Relaxed structures: Fm-3m NaBr(100) on I-42d MgSiAs2(110)

8 cells of NaBr(100) on 3 of MgSiAs2(110), with [01-1] along [1-10]; the film is strained by +0.2% and −3.9% in the plane and +0.9% along its normal. The learned potential PET-MAD placed the film on the substrate, for up to three pairs of terminations. DFT then relaxed up to 6 Å on each side of the interface, with the rest of the substrate held and the rest of the film rigid, and the same atoms of each slab alone.

The interface (66 As, 56 Br, 33 Mg, 56 Na and 33 Si atoms), relaxed in r2SCAN+rVV10:
244
Lattice="5.1411 6.5733 0 -15.1772 6.5733 0 0 0 56" pbc="T T F"
As -12.785 7.2 6.86
As -6.012 7.2 6.86
As 0.76 7.2 6.86
As -8.299 4.167 7.293
As -1.526 4.167 7.293
As -9.93 10.74 7.293
Mg -3.932 3.062 7.645
Mg -12.336 9.635 7.645
Mg -5.563 9.635 7.645
Si -14.68 6.445 7.739
Si -7.908 6.445 7.739
Si -1.135 6.445 7.739
As -0.99 0.911 9.188
As -9.395 7.484 9.188
As -2.622 7.484 9.188
Mg -11.855 6.581 9.277
Mg -5.082 6.581 9.277
Mg 1.69 6.581 9.277
Si -0.794 3.27 9.352
Si -9.198 9.843 9.352
Si -2.426 9.843 9.352
As -5.337 4.006 9.585
As 1.436 4.006 9.585
As -6.968 10.579 9.585
As -8.705 3.976 11.313
As -1.932 3.976 11.313
As -10.336 10.549 11.313
Si -4.179 3.285 11.49
Mg -8.422 6.568 11.469
Mg -1.65 6.568 11.469
Mg 5.123 6.568 11.469
Si -12.584 9.859 11.49
Si -5.811 9.859 11.49
As -12.744 7.508 11.6
As -5.971 7.508 11.6
As 0.802 7.508 11.6
As -5.16 4.227 13.404
As 1.613 4.227 13.404
As -6.792 10.8 13.404
Mg -7.589 3.287 13.554
Mg -0.816 3.287 13.554
Si -11.791 6.573 13.554
Si -5.018 6.573 13.554
Si 1.755 6.573 13.554
Mg -9.22 9.86 13.554
As -1.143 0.703 13.704
As -9.548 7.276 13.704
As -2.775 7.276 13.704
As -12.934 7.276 15.49
As -6.161 7.276 15.49
As 0.612 7.276 15.49
Si 0 0 15.64
Mg -4.202 3.287 15.64
Mg 2.571 3.287 15.64
Si -8.404 6.573 15.64
Si -1.632 6.573 15.64
Mg -5.834 9.86 15.64
As -8.546 4.227 15.791
As -1.774 4.227 15.791
As -10.178 10.8 15.791
As -0.958 0.94 17.576
As -9.362 7.513 17.576
As -2.59 7.513 17.576
Si -7.589 3.287 17.727
Si -0.816 3.287 17.727
Mg -11.791 6.573 17.727
Mg -5.018 6.573 17.727
Mg 1.755 6.573 17.727
Si -9.22 9.86 17.727
As -5.346 3.99 17.877
As 1.427 3.99 17.877
As -6.977 10.563 17.877
As -8.732 3.99 19.662
As -1.959 3.99 19.662
As -10.363 10.563 19.662
Mg 0 0 19.813
Si -4.202 3.287 19.813
Si 2.571 3.287 19.813
Mg -8.404 6.573 19.813
Mg -1.632 6.573 19.813
Si -5.834 9.86 19.813
As -12.749 7.513 19.963
As -5.976 7.513 19.963
As 0.797 7.513 19.963
As -5.16 4.227 21.749
As 1.613 4.227 21.749
As -6.792 10.8 21.749
Mg -7.589 3.287 21.899
Mg -0.816 3.287 21.899
Si -11.791 6.573 21.899
Si -5.018 6.573 21.899
Si 1.755 6.573 21.899
Mg -9.22 9.86 21.899
As -1.143 0.703 22.049
As -9.548 7.276 22.049
As -2.775 7.276 22.049
As -12.937 7.277 23.824
As -6.159 7.274 23.844
As 0.58 7.303 23.814
Mg -4.231 3.325 24
Si -8.403 6.558 23.992
Si -1.655 6.578 23.997
Mg -12.588 9.872 23.972
Mg -5.832 9.879 23.996
Si -10.027 13.119 23.965
As -1.791 4.231 24.118
As -10.152 10.778 24.129
As -8.521 4.205 24.159
As -0.96 0.921 25.873
As -9.359 7.491 25.93
Si -0.812 3.255 26.024
Mg 1.744 6.637 26.027
As -2.587 7.493 25.97
Mg -11.8 6.606 26.064
Mg -5.065 6.654 26.143
Si -9.22 9.836 26.086
Si -2.455 9.854 26.14
As 1.405 4.053 26.217
As -5.345 4.043 26.301
As -6.98 10.592 26.285
Si -12.413 9.44 27.642
Si -3.925 2.83 27.655
Si -5.602 9.409 27.709
As -10.348 10.463 28.043
As -1.819 3.753 28.087
Mg -1.403 6.381 28.061
Mg 5.14 6.569 28.127
As -8.662 3.838 28.162
Mg -8.423 6.588 28.223
As 0.979 7.342 28.416
As -12.7 7.367 28.356
As -5.901 7.358 28.521
Br -9.568 7.475 30.582
Br -0.446 0.279 30.786
Na -0.736 3.205 31.011
Br -1.167 6.119 31.009
Na -10.087 10.425 31.042
Br 2.158 3.664 31.191
Na 1.812 6.562 31.193
Na -12.593 7.319 31.223
Br -7.26 10.993 31.191
Na -9.547 4.698 31.337
Na -3.988 5.709 31.343
Na -6.832 8.143 31.324
Na -1.255 9.012 31.288
Br -6.737 5.221 31.397
Br -3.563 2.881 31.457
Br -4.043 8.53 31.577
Br -0.667 3.185 34.148
Br -12.705 7.318 34.141
Br -10.148 10.581 34.086
Na -0.408 0.321 34.193
Na 2.16 3.632 34.153
Na -1.003 6.068 34.2
Br 1.882 6.488 34.177
Na -7.283 10.996 34.161
Na -3.545 2.813 34.292
Br -9.587 4.89 34.272
Na -6.696 5.232 34.271
Br -3.837 5.675 34.314
Na -9.841 7.722 34.299
Br -7.027 8.132 34.26
Br -1.248 8.927 34.299
Na -4.122 8.554 34.356
Br -0.4 0.327 37.207
Br -3.552 2.791 37.207
Na -0.691 3.202 37.207
Br 2.17 3.613 37.207
Na -9.565 4.846 37.207
Br -6.703 5.256 37.207
Na -3.842 5.667 37.207
Br -0.981 6.078 37.207
Na 1.88 6.489 37.207
Na -12.716 7.311 37.207
Br -9.855 7.721 37.207
Na -6.994 8.132 37.207
Br -4.133 8.543 37.207
Na -1.272 8.954 37.207
Na -10.146 10.597 37.207
Br -7.284 11.008 37.207
Na -0.4 0.327 40.179
Na -3.552 2.791 40.179
Br -0.691 3.202 40.179
Na 2.17 3.613 40.179
Br -9.565 4.846 40.179
Na -6.703 5.256 40.179
Br -3.842 5.667 40.179
Na -0.981 6.078 40.179
Br 1.88 6.489 40.179
Br -12.716 7.311 40.179
Na -9.855 7.721 40.179
Br -6.994 8.132 40.179
Na -4.133 8.543 40.179
Br -1.272 8.954 40.179
Br -10.146 10.597 40.179
Na -7.284 11.008 40.179
Br -0.4 0.327 43.15
Br -3.552 2.791 43.15
Na -0.691 3.202 43.15
Br 2.17 3.613 43.15
Na -9.565 4.846 43.15
Br -6.703 5.256 43.15
Na -3.842 5.667 43.15
Br -0.981 6.078 43.15
Na 1.88 6.489 43.15
Na -12.716 7.311 43.15
Br -9.855 7.721 43.15
Na -6.994 8.132 43.15
Br -4.133 8.543 43.15
Na -1.272 8.954 43.15
Na -10.146 10.597 43.15
Br -7.284 11.008 43.15
Na -0.39 0.331 46.14
Na -3.542 2.796 46.14
Br -0.687 3.203 46.102
Na 2.18 3.618 46.14
Br -9.561 4.846 46.102
Na -6.694 5.261 46.14
Br -3.838 5.668 46.102
Na -0.971 6.083 46.14
Br 1.884 6.49 46.102
Br -12.712 7.311 46.102
Na -9.845 7.726 46.14
Br -6.99 8.133 46.102
Na -4.123 8.548 46.14
Br -1.268 8.954 46.102
Br -10.142 10.598 46.102
Na -7.275 11.013 46.14
Na -0.686 3.203 49.017
Na -9.56 4.847 49.017
Na -3.838 5.668 49.017
Na 1.884 6.49 49.017
Na -12.712 7.312 49.017
Na -6.99 8.133 49.017
Na -1.268 8.955 49.017
Na -10.141 10.598 49.017
Br -0.396 0.326 49.159
Br -3.548 2.791 49.159
Br 2.174 3.613 49.159
Br -6.7 5.256 49.159
Br -0.977 6.078 49.159
Br -9.851 7.721 49.159
Br -4.129 8.543 49.159
Br -7.281 11.008 49.159

The strained slab of Fm-3m NaBr(100) alone (56 Br and 56 Na atoms), relaxed in r2SCAN+rVV10:
112
Lattice="5.1411 6.5733 0 -15.1772 6.5733 0 0 0 32" pbc="T T F"
Br -0.397 0.333 7.029
Br -3.549 2.8 7.02
Br 2.172 3.621 7.026
Br -6.702 5.264 7.025
Br -0.978 6.087 7.035
Br -9.853 7.729 7.027
Br -4.132 8.548 7.026
Br -7.282 11.017 7.029
Na -0.689 3.211 7.172
Na -9.56 4.854 7.17
Na -3.839 5.674 7.174
Na 1.883 6.499 7.17
Na -12.712 7.319 7.172
Na -6.993 8.14 7.167
Na -1.27 8.963 7.166
Na -10.144 10.608 7.172
Na -0.398 0.336 10.033
Na -3.558 2.797 10.041
Na 2.168 3.625 10.031
Na -6.704 5.267 10.027
Na -0.987 6.086 10.027
Na -9.855 7.73 10.03
Na -4.134 8.553 10.032
Na -7.285 11.017 10.031
Br -0.695 3.21 10.076
Br -9.565 4.853 10.079
Br -3.846 5.673 10.079
Br 1.881 6.496 10.078
Br -12.717 7.322 10.079
Br -6.995 8.141 10.075
Br -1.272 8.962 10.073
Br -10.147 10.605 10.078
Br -0.405 0.335 13.028
Br -3.556 2.8 13.028
Na -0.695 3.21 13.028
Br 2.166 3.621 13.028
Na -9.569 4.854 13.028
Br -6.708 5.265 13.028
Na -3.847 5.676 13.028
Br -0.986 6.086 13.028
Na 1.875 6.497 13.028
Na -12.721 7.319 13.028
Br -9.86 7.73 13.028
Na -6.999 8.14 13.028
Br -4.138 8.551 13.028
Na -1.276 8.962 13.028
Na -10.15 10.605 13.028
Br -7.289 11.016 13.028
Na -0.405 0.335 16
Na -3.556 2.8 16
Br -0.695 3.21 16
Na 2.166 3.621 16
Br -9.569 4.854 16
Na -6.708 5.265 16
Br -3.847 5.676 16
Na -0.986 6.086 16
Br 1.875 6.497 16
Br -12.721 7.319 16
Na -9.86 7.73 16
Br -6.999 8.14 16
Na -4.138 8.551 16
Br -1.276 8.962 16
Br -10.15 10.605 16
Na -7.289 11.016 16
Br -0.405 0.335 18.971
Br -3.556 2.8 18.971
Na -0.695 3.21 18.971
Br 2.166 3.621 18.971
Na -9.569 4.854 18.971
Br -6.708 5.265 18.971
Na -3.847 5.676 18.971
Br -0.986 6.086 18.971
Na 1.875 6.497 18.971
Na -12.721 7.319 18.971
Br -9.86 7.73 18.971
Na -6.999 8.14 18.971
Br -4.138 8.551 18.971
Na -1.276 8.962 18.971
Na -10.15 10.605 18.971
Br -7.289 11.016 18.971
Br -0.691 3.211 21.923
Br -9.565 4.854 21.923
Br -3.843 5.676 21.923
Br 1.879 6.498 21.923
Br -12.717 7.319 21.923
Br -6.995 8.141 21.923
Br -1.273 8.963 21.923
Br -10.146 10.606 21.923
Na -0.395 0.34 21.961
Na -3.547 2.805 21.961
Na 2.175 3.626 21.961
Na -6.699 5.27 21.961
Na -0.976 6.091 21.961
Na -9.85 7.734 21.961
Na -4.128 8.556 21.961
Na -7.28 11.021 21.961
Na -0.691 3.212 24.838
Na -9.565 4.855 24.838
Na -3.843 5.677 24.838
Na 1.879 6.498 24.838
Na -12.717 7.32 24.838
Na -6.995 8.142 24.838
Na -1.272 8.963 24.838
Na -10.146 10.607 24.838
Br -0.401 0.334 24.98
Br -3.553 2.799 24.98
Br 2.17 3.621 24.98
Br -6.704 5.264 24.98
Br -0.982 6.086 24.98
Br -9.856 7.729 24.98
Br -4.134 8.551 24.98
Br -7.285 11.016 24.98
